Relaxed surfaces of RbAlP2 (P212121)

Miller indices refer to the conventional cell with roughly a = 5.3 Å, b = 5.3 Å, c = 15.2 Å. A slab's termination, or an adsorbate's site, needn't be the most stable one. Unless it was free, the lattice is the bulk crystal's, which may come from another functional.

A (001) slab (4 Al, 8 P and 4 Rb atoms), relaxed in r2SCAN:
16
Lattice="5.3126 0 0 0 5.2994 0 0 0 29.7083" pbc="T T F"
Rb 1.911 1.446 8.18
P 4.522 0.307 9.809
P 0.785 4.041 9.855
Al 5.276 2.17 11.114
Al 2.677 4.811 11.117
P 1.856 1.386 12.36
P 3.437 2.96 12.417
Rb 0.785 4.02 14.275
Rb 3.442 1.279 15.434
P 0.781 2.34 17.292
P 4.512 3.913 17.348
Al 0.021 0.488 18.592
Al 2.62 3.13 18.594
P 3.441 1.259 19.853
P 1.866 4.992 19.899
Rb 4.568 3.853 21.528
